Relaxed structures: amorphous Si21Te49Se30

A learned potential made each cell by melting and quenching, and DFT then relaxed it at 0 K.

A cell of the glass, with its volume free (30 Se, 21 Si and 49 Te atoms), relaxed in r2SCAN+rVV10:
100
Lattice="14.9801 0 0 0 14.9801 0 0 0 14.9801" pbc="T T T"
Si 8.719 9.34 0.286
Se 6.809 8.071 0.543
Te 1.158 9.898 0.485
Te 7.723 4.279 0.687
Se 11.764 4.888 0.65
Si 11.253 7.087 1.089
Se 12.96 8.5 1.698
Si 9.9 4.619 1.993
Te 6.569 2.161 2.106
Si 2.754 6.536 2.135
Se 9.684 10.268 2.131
Te 12.489 13.404 2.373
Se 8.564 13.88 2.351
Te 0.347 5.79 2.464
Se 5.883 11.251 2.463
Te 13.96 1.315 2.613
Te 2.611 14.046 2.649
Te 1.188 3.132 2.668
Se 9.821 6.777 2.836
Si 8.079 11.737 2.944
Se 3.085 8.561 3.171
Se 4.332 5.273 3.262
Se 10.242 2.917 3.45
Te 1.22 11.935 3.901
Si 8.008 2.774 4.097
Te 10.408 14.159 4.114
Te 4.821 14.619 4.18
Si 4.563 7.261 4.349
Se 6.715 8.057 4.384
Si 14.038 13.097 4.392
Si 6.186 10.275 4.517
Se 7.529 4.72 5.115
Te 4.144 2.091 5.216
Se 8.068 11.383 5.21
Te 14.187 0.48 5.298
Te 12.767 7.12 5.29
Se 7.778 0.902 5.429
Se 4.318 10.628 5.774
Te 12.762 11.407 5.78
Se 3.991 6.89 6.544
Te 1.199 5.216 6.635
Se 1.054 9.153 6.615
Te 13.772 3.859 6.704
Si 14.728 7.274 6.897
Se 10.596 2.329 7.112
Si 4.7 8.935 7.293
Si 8.33 2.051 7.351
Si 14.666 10.862 7.367
Te 2.819 1.481 7.528
Si 11.741 7.337 7.594
Te 6.838 4.061 7.697
Te 1.09 12.962 7.695
Te 10.516 9.516 7.906
Se 10.416 5.563 8.017
Se 6.858 8.817 7.974
Se 11.655 14.168 8.355
Te 14.312 2.117 8.803
Se 13.637 7.238 8.901
Si 10.52 1.055 9.03
Te 4.22 12.765 9.085
Se 8.25 0.674 9.16
Se 3.638 9.423 9.259
Te 4.559 0.546 9.484
Se 13.914 10.576 9.503
Si 5.871 9.517 9.925
Te 8.948 6.427 9.993
Si 0.172 12.435 10.006
Te 10.611 12.463 10.04
Te 10.421 8.699 10.535
Te 6.54 11.889 10.457
Te 6.312 3.768 10.723
Te 14.895 4.002 10.72
Te 3.829 4.977 10.667
Te 11.583 2.469 10.887
Se 13.912 13.983 11.196
Te 2.29 2.8 11.584
Te 6.342 7.717 11.657
Te 1.166 8.096 11.74
Se 1.701 11.964 11.664
Te 9.659 14.061 11.979
Te 6.325 0.123 12.423
Te 9.501 3.267 12.463
Si 14.786 12.591 12.806
Te 12.883 10.884 13.225
Te 5.061 2.445 13.339
Te 14.302 6.88 13.35
Te 7.931 11.04 13.589
Si 6.172 9.24 13.664
Se 4.134 10.267 13.651
Si 2.567 8.573 13.819
Te 11.557 14.713 13.965
Se 14.454 1.248 14.183
Se 10.288 8.015 14.203
Te 1.445 2.994 14.548
Si 13.92 9.034 14.634
Te 9.689 1.57 14.746
Te 3.477 6.365 14.678
Te 5.595 13.687 14.674
Te 3.502 0.641 14.921
Te 0.232 13.882 14.951

A cell of the glass, with its volume free (30 Se, 21 Si and 49 Te atoms), relaxed in r2SCAN+rVV10:
100
Lattice="15.2191 0 0 0 15.2191 0 0 0 15.2191" pbc="T T T"
Te 6.569 2.869 0.186
Te 10.82 3.206 0.164
Te 3.81 3.486 0.21
Te 7.47 6.717 0.292
Te 12.191 7.548 0.438
Se 12.503 14.728 0.484
Si 6.821 12.88 0.825
Te 14.754 2.794 1.092
Se 5.008 14.167 1.242
Si 12.514 1.648 1.317
Se 8.783 13.88 1.443
Te 15.007 10.048 1.706
Se 6.521 10.76 1.675
Te 10.904 10.794 1.865
Te 3.525 7.497 1.954
Te 1.053 0.641 2.064
Te 1.262 5.957 2.371
Te 9.661 4.116 2.514
Si 8.534 10.065 2.554
Te 3.079 2.399 2.664
Te 8.375 7.59 2.886
Si 14.966 7.887 3.037
Te 7.643 1.352 3.229
Te 12.565 7.199 3.238
Te 5.646 4.683 3.57
Te 11.935 1.113 3.689
Te 2.763 11.835 3.67
Te 5.83 14.408 3.667
Te 11.989 3.857 4.028
Si 0.548 10.64 4.031
Te 4.426 8.634 4.293
Te 9.032 11.104 4.81
Si 6.649 2.875 4.977
Se 0.602 8.582 5.042
Se 14.215 11.896 5.162
Te 15.049 4.48 5.518
Te 4.831 6.289 5.694
Si 3.033 12.388 6.138
Se 5.275 1.497 6.195
Se 8.259 3.83 6.273
Te 1.68 2.691 6.49
Te 7.106 9.954 6.502
Te 8.984 15.031 6.497
Te 7.917 7.285 6.569
Te 10.761 7.45 6.692
Se 1.555 14.083 6.708
Se 13.053 15.035 6.74
Te 5.366 12.881 6.753
Si 0.308 12.192 7.031
Se 2.009 10.678 7.322
Si 8.709 2.041 7.631
Se 13.589 4.806 7.608
Te 11.29 9.906 7.563
Si 11.07 0.227 7.814
Se 1.817 6.441 7.82
Si 2.429 4.298 8.337
Si 5.29 2.174 8.389
Se 10.793 2.416 8.451
Se 4.681 4.34 8.847
Si 13.434 14.188 8.838
Se 14.231 12.052 8.9
Si 0 5.667 9
Te 3.541 0.611 9.266
Te 5.186 10.97 9.297
Se 7.312 1.953 9.443
Te 7.514 12.539 9.551
Se 14.898 0.49 9.732
Se 11.318 14.142 9.669
Te 10.234 8.991 10.111
Se 1.087 4.029 10.199
Te 13.803 7.301 10.269
Se 2.075 8.785 10.654
Te 9.06 11.219 11.33
Te 5.99 9.309 11.484
Se 1.883 12.671 11.491
Te 3.882 1.824 11.74
Si 14.312 0.284 11.911
Si 0.293 8.097 11.956
Si 3.724 8.573 12.222
Te 6.867 6.089 12.429
Se 13.296 13.516 12.424
Se 12.667 1.791 12.513
Te 4.018 6.089 12.746
Te 7.213 3.374 12.8
Te 10.461 7.74 12.888
Te 14.445 10.149 12.965
Se 9.758 15.025 13.055
Si 2.087 14.185 13.201
Se 4.244 15.013 13.213
Se 0.763 0.832 13.308
Si 1.485 11.271 13.277
Si 11.988 15.075 13.504
Se 7.124 12.708 13.766
Te 0.858 6.501 13.851
Se 3.115 9.845 14.043
Te 8.456 8.988 14.325
Te 13.489 5.475 14.386
Te 10.937 11.5 14.413
Si 9.191 13.352 14.482
Se 1.525 12.827 14.968

A cell of the glass, with its volume free (30 Se, 21 Si and 49 Te atoms), relaxed in r2SCAN+rVV10:
100
Lattice="15.0592 0 0 0 15.0592 0 0 0 15.0592" pbc="T T T"
Se 2.965 0.718 0.013
Te 4.389 11.994 0.243
Se 8.207 5.322 0.257
Si 0.863 1.374 0.742
Se 6.155 8.024 0.964
Te 0.472 9.652 1.116
Te 10.441 13.337 1.228
Te 6.824 11.403 1.339
Te 11.738 6.184 1.521
Se 14.602 14.682 1.475
Si 7.088 6.237 2.036
Te 7.897 13.906 1.994
Se 0.925 3.121 2.228
Te 12.201 1.658 2.387
Te 8.357 2.531 2.419
Te 2.51 8.372 2.62
Se 5.349 5.047 2.886
Te 11.91 8.702 2.87
Se 9.644 9.992 2.946
Se 2.702 14.207 3.249
Si 14.283 2.462 3.624
Si 0.452 14.308 3.563
Te 10.801 3.718 3.665
Se 8.647 6.428 3.753
Te 0.657 6.737 3.787
Si 6.602 3.438 3.952
Te 14.613 12.045 4.163
Si 8.563 8.601 4.388
Se 4.99 1.885 4.495
Se 6.362 9.206 4.603
Te 13.476 4.466 4.869
Te 11.818 13.498 4.907
Se 14.988 0.87 5.107
Se 5.463 13.003 5.169
Si 3.189 13.296 5.29
Te 14.342 8.263 5.618
Te 9.437 14.94 5.615
Te 1.845 11.188 5.662
Se 7.469 3.94 6.036
Te 10.174 8.965 6.32
Si 5.774 2.482 6.541
Si 6.391 9.421 6.883
Te 3.172 7.422 7.017
Se 3.078 14.731 7.109
Si 5.254 14.077 7.179
Te 7.967 11.347 7.414
Si 12.323 13.493 7.391
Te 4.09 10.037 7.708
Se 6.609 0.741 7.776
Te 4.499 4.238 7.787
Te 11.436 2.478 8.026
Se 6.918 7.491 8.043
Te 0.666 7.556 7.978
Se 13.075 11.42 8.034
Se 2.078 3.401 8.09
Te 13.669 4.192 8.065
Te 10.012 14.219 8.233
Si 9.111 8.032 8.409
Te 14.052 14.925 8.592
Te 5.978 12.508 9.025
Se 10.038 6.099 9.185
Te 12.425 7.018 9.396
Se 1.404 11.797 9.581
Si 14.331 12.633 9.557
Te 7.961 3.296 10.071
Te 9.37 9.933 10.103
Si 1.8 3.683 10.342
Te 10.635 2.472 10.691
Te 14.368 3.689 10.796
Se 2.613 5.747 10.956
Te 11.82 9.161 11.131
Se 2.999 1.921 11.238
Te 7.342 14.91 11.426
Se 13.223 12.586 11.547
Te 4.056 10.204 11.626
Si 2.449 12.132 11.596
Se 4.024 13.825 11.74
Te 6.82 7.103 12.027
Te 6.647 4.265 12.225
Se 0.085 9.288 12.169
Te 10.999 5.322 12.594
Te 7.635 12.466 12.693
Si 5.135 12.125 12.863
Si 14.454 11.328 13.025
Si 2.186 5.784 13.215
Si 2.367 2.211 13.414
Se 1.241 12.622 13.458
Te 14.925 1.942 13.557
Te 6.783 1.199 13.707
Te 10.876 14.556 13.785
Se 0.021 6.095 13.918
Se 3.09 7.716 13.945
Te 11.662 7.746 13.935
Si 0.857 8.248 14.104
Te 9.62 1.875 14.155
Se 3.24 4.117 14.354
Si 7.664 7.346 14.373
Te 9.378 9.233 14.44
Te 12.062 3.856 14.649
Te 12.891 11.09 14.897

A cell of the glass, with its volume free (30 Se, 21 Si and 49 Te atoms), relaxed in r2SCAN+rVV10:
100
Lattice="14.9471 0 0 0 14.9471 0 0 0 14.9471" pbc="T T T"
Te 1.776 11.404 0.14
Te 9.846 9.828 0.206
Te 11.785 5.755 0.529
Te 3.065 6.675 0.541
Te 3.623 14.917 0.562
Te 8.517 2.082 0.781
Te 14.041 11.287 0.844
Si 14.014 13.801 0.932
Te 2.048 4.147 1.069
Si 5.465 6.155 1.336
Se 11.915 14.625 1.309
Si 7.691 4.35 1.489
Se 5.51 4.022 2.135
Te 14.935 7.115 2.411
Te 8.923 12.92 2.617
Se 0.189 14.656 2.725
Te 10.642 10.749 2.843
Se 6.175 7.718 2.913
Te 6.465 11.785 2.924
Te 13.219 3.157 3.021
Si 13.056 0.629 3.064
Se 8.999 5.134 3.215
Se 2.882 9.547 3.46
Te 12.678 7.734 3.913
Se 2.925 12.992 3.969
Si 1.722 7.705 4.171
Se 3.151 5.941 4.349
Si 7.39 6.352 4.299
Se 14.487 11.19 4.741
Si 1.844 11.111 4.759
Se 6.446 0.635 4.93
Se 11.932 14.754 4.86
Se 3.419 2.5 5.536
Si 13.373 3.284 5.545
Si 13.924 9.106 5.621
Se 6.251 4.946 5.719
Te 6.367 11.797 5.688
Se 9.243 2.587 5.831
Te 8.843 7.736 5.852
Te 10.963 10.981 6.02
Si 4.009 12.653 5.963
Si 4.489 6.32 6.176
Si 13.091 1.106 6.336
Se 0.869 7.98 6.257
Se 0.361 4.11 6.447
Si 4.925 1.127 6.545
Se 11.863 4.756 6.471
Se 5.132 8.51 6.533
Te 0.407 0.081 6.59
Si 7.804 1.087 6.744
Si 1.614 2.259 6.94
Se 2.588 11.129 6.908
Si 10.681 3.097 7.525
Se 8.839 14.156 7.49
Se 3.813 14.315 7.51
Te 12.415 8.807 7.632
Si 7.108 8.072 7.69
Te 12.574 12.551 7.67
Se 3.325 5.612 8.002
Se 6.267 2.007 8.184
Se 11.943 1.336 8.286
Te 8.298 10.102 8.725
Se 2.541 2.484 9.037
Te 10.2 6.349 9.112
Te 14.235 7.014 9.099
Se 6.765 6.488 9.32
Se 9.629 3.819 9.414
Te 3.961 9.265 9.55
Si 4.501 6.781 9.592
Te 0.543 10.316 9.868
Te 11.343 12.115 10.028
Te 0.657 13.083 10.14
Te 8.647 14.3 10.103
Te 6.049 13.178 10.197
Te 13.676 3.528 10.428
Te 0.656 1.622 10.54
Si 13.291 7.653 11.291
Te 7.987 9.709 11.432
Te 10.82 7.107 11.647
Te 13.338 10.239 11.601
Te 2.932 13.831 11.652
Te 11.832 14.7 11.691
Te 3.775 6.063 11.855
Te 2.76 9.408 12.068
Si 6.904 11.868 12.198
Te 4.579 3.228 12.526
Se 14.716 6.893 12.896
Te 13.482 4.507 13.135
Te 9.11 2.88 13.17
Te 8.345 13.684 13.34
Te 5.271 0.299 13.356
Te 1.999 3.123 13.433
Te 10.947 12.569 13.428
Te 11.697 2.043 13.474
Te 5.021 8.929 13.668
Se 14.787 14.639 13.89
Si 1.934 13.724 14.012
Se 5.621 11.41 14.061
Te 7.357 5.998 14.555
Te 12.151 8.332 14.66

A cell of the glass, with its volume free (30 Se, 21 Si and 49 Te atoms), relaxed in r2SCAN+rVV10:
100
Lattice="15.0653 0 0 0 15.0653 0 0 0 15.0653" pbc="T T T"
Si 3.432 13.511 0.019
Te 0.648 9.265 0.08
Se 9.481 0.292 0.271
Si 10.174 13.171 0.399
Te 4.113 7.367 0.486
Si 1.615 6.926 0.581
Te 13.413 5.457 0.813
Si 1.921 14.972 0.995
Se 8.654 11.656 1.145
Si 7.185 4.77 1.399
Te 3.285 1.99 1.528
Se 8.612 6.564 1.728
Se 4.368 12.224 1.659
Se 11.88 12.794 1.86
Se 7.945 2.734 2.121
Te 13.215 9.42 2.193
Te 12.505 1.353 2.396
Te 11.673 3.95 2.373
Te 0.623 5.788 2.603
Te 2.378 10.851 2.62
Si 10.236 11.519 2.841
Te 0.758 13.846 2.837
Te 5.107 4.906 2.881
Te 3.972 8.541 3
Te 4.782 0.757 3.555
Se 10.914 9.511 3.585
Si 6.264 2.788 3.71
Te 14.685 1.449 4.174
Te 14.966 8.693 4.151
Se 9.068 12.655 4.497
Te 8.052 5.503 4.924
Se 12.883 13.035 5.088
Te 13.651 3.835 5.498
Se 10.327 0.79 5.63
Te 7.346 8.892 5.612
Si 10.757 13.595 5.649
Se 2.245 2.467 5.698
Te 0.649 10.824 5.879
Te 7.155 3.118 6.049
Te 10.374 6.047 6.357
Te 1.529 6.354 6.424
Se 3.117 13.432 6.367
Se 6.594 15.025 6.417
Te 4.275 5.857 6.469
Si 0.781 3.877 6.689
Te 6.82 11.082 7.203
Si 8.984 7.943 7.267
Si 13.302 12.804 7.34
Si 4.565 14.77 7.522
Te 13.498 6.731 7.586
Te 4.349 9.828 7.808
Te 13.795 10.408 7.826
Si 10.17 0.578 7.876
Te 3.673 2.054 8.039
Se 10.432 9.581 7.985
Se 14.675 14.538 7.957
Te 10.846 13.153 8.248
Si 3.434 12.145 8.259
Te 7.784 0.292 8.717
Te 11.586 2.355 8.854
Te 1.834 7.978 9.093
Te 0.783 3.374 9.183
Te 4.346 6.125 9.247
Se 7.981 7.475 9.311
Se 4.973 13.454 9.365
Se 1.645 11.712 9.589
Te 13.993 5.36 9.856
Si 0.604 13.725 9.869
Si 9.733 8.765 9.984
Te 6.432 4.365 10.093
Te 5.19 1.997 10.791
Se 1.963 0.215 10.855
Se 11.409 7.629 11.069
Te 5.209 9.835 11.099
Si 10.683 2.212 11.212
Te 10.11 4.606 11.397
Se 8.953 0.741 11.638
Se 9.29 10.332 11.576
Se 14.273 13.371 11.641
Te 2.654 8.83 11.664
Te 3.447 5.841 12.369
Te 3.322 2.934 12.625
Si 11.06 9.262 12.616
Si 1.065 14.22 12.713
Se 12.179 1.462 12.78
Se 12.994 10.42 12.804
Te 14.324 8.138 12.949
Te 7.335 6.935 13.124
Te 6.683 12.942 13.149
Si 10.428 0.083 13.285
Se 10.971 12.951 13.321
Se 2.271 12.401 13.441
Te 0.979 5.426 13.661
Te 5.766 10.46 13.772
Te 6.774 4.389 14.014
Te 10.71 4.616 14.139
Se 0.546 0.669 14.339
Se 5.188 14.757 14.328
Si 9.336 6.742 14.621
Se 10.601 8.631 14.762

A cell of the glass, with its volume free (30 Se, 21 Si and 49 Te atoms), relaxed in r2SCAN+rVV10:
100
Lattice="15.0672 0 0 0 15.0672 0 0 0 15.0672" pbc="T T T"
Si 11.568 0.801 0.017
Si 0.678 4.216 0.049
Te 6.824 1.364 0.21
Te 1.427 8.665 0.243
Te 12.49 10.062 0.934
Te 13.409 4.517 1.012
Si 8.607 2.91 1.071
Te 8.116 10.525 1.149
Se 13.318 14.883 1.136
Te 2.558 5.101 1.401
Se 5.89 6.698 1.509
Si 7.952 5.737 1.636
Se 10.62 2.01 1.718
Te 1.627 12.587 1.66
Te 7.392 14.509 2.135
Te 4.641 13.507 2.336
Te 13.749 6.575 2.772
Te 0.217 10.41 2.84
Te 2.786 2.621 2.873
Te 9.251 7.521 2.868
Se 8.022 3.922 3.032
Te 6.073 10.256 3.102
Si 6.756 7.88 3.275
Te 10.749 12.65 3.732
Te 2.597 7.889 4.087
Te 4.779 3.77 4.401
Te 12.068 14.975 4.581
Te 8.617 1.047 4.65
Te 3.157 0.088 4.765
Te 0.017 5.394 4.888
Te 15.007 12.311 4.9
Se 6.394 6.943 5.331
Te 6.337 13.021 5.354
Te 13.341 3.292 5.493
Te 11.007 4.845 5.607
Se 10.316 9.52 5.658
Te 5.979 0.71 5.752
Si 4.147 7.047 5.892
Te 2.444 11.768 5.929
Te 1.017 1.332 6.046
Si 10.312 11.778 6.066
Si 2.064 9.288 6.162
Te 9.519 2.82 6.737
Te 3.649 4.719 6.732
Te 14.826 8.608 6.921
Si 8.165 12.298 6.998
Te 11.375 14.919 7.248
Se 8.721 6.77 7.595
Se 3.73 8.562 7.572
Si 9.155 9.012 7.569
Se 7.235 10.265 7.576
Te 12.096 12.297 7.755
Se 0.299 14.701 7.841
Te 12.553 5.98 8.536
Se 8.256 13.877 8.677
Se 3.662 1.041 8.951
Se 4.774 12.365 9.027
Te 7.342 3.292 9.138
Si 10.342 6.911 9.229
Te 15.024 10.22 9.163
Se 10.442 9.189 9.452
Si 1.525 0.503 9.571
Se 11.455 2.777 9.86
Se 2.775 4.845 10.103
Se 5.837 6.953 10.096
Si 6.712 12.94 10.109
Si 4.054 14.209 10.176
Te 0.047 2.342 10.418
Si 9.4 3.519 10.624
Te 0.489 8.135 10.871
Se 11.831 14.468 10.941
Se 8 11.383 11.128
Se 1.983 13.889 11.089
Si 4.672 5.373 11.247
Te 13.054 6.969 11.166
Te 9.634 5.917 11.455
Se 5.857 14.477 11.576
Si 11.247 1.457 11.705
Te 6.007 3.286 11.656
Si 1.735 3.65 11.758
Se 4.557 10.043 11.968
Se 11.727 11.202 12.048
Si 5.495 7.966 12.118
Se 9.085 1.953 12.29
Si 6.66 10.559 12.791
Si 11.884 13.288 12.926
Se 0.596 5.182 13.023
Te 3.27 2.249 13.195
Se 4.249 6.43 13.231
Se 7.418 8.461 13.24
Se 12.57 2.085 13.462
Te 14.18 9.107 13.912
Te 10.612 9.838 13.967
Te 14.062 13.375 14.249
Te 9.977 14.047 14.379
Se 6.808 11.993 14.577
Te 2.793 11.026 14.715
Te 1.026 1.732 14.824
Se 8.688 4.761 14.77
Te 3.772 14.212 14.948
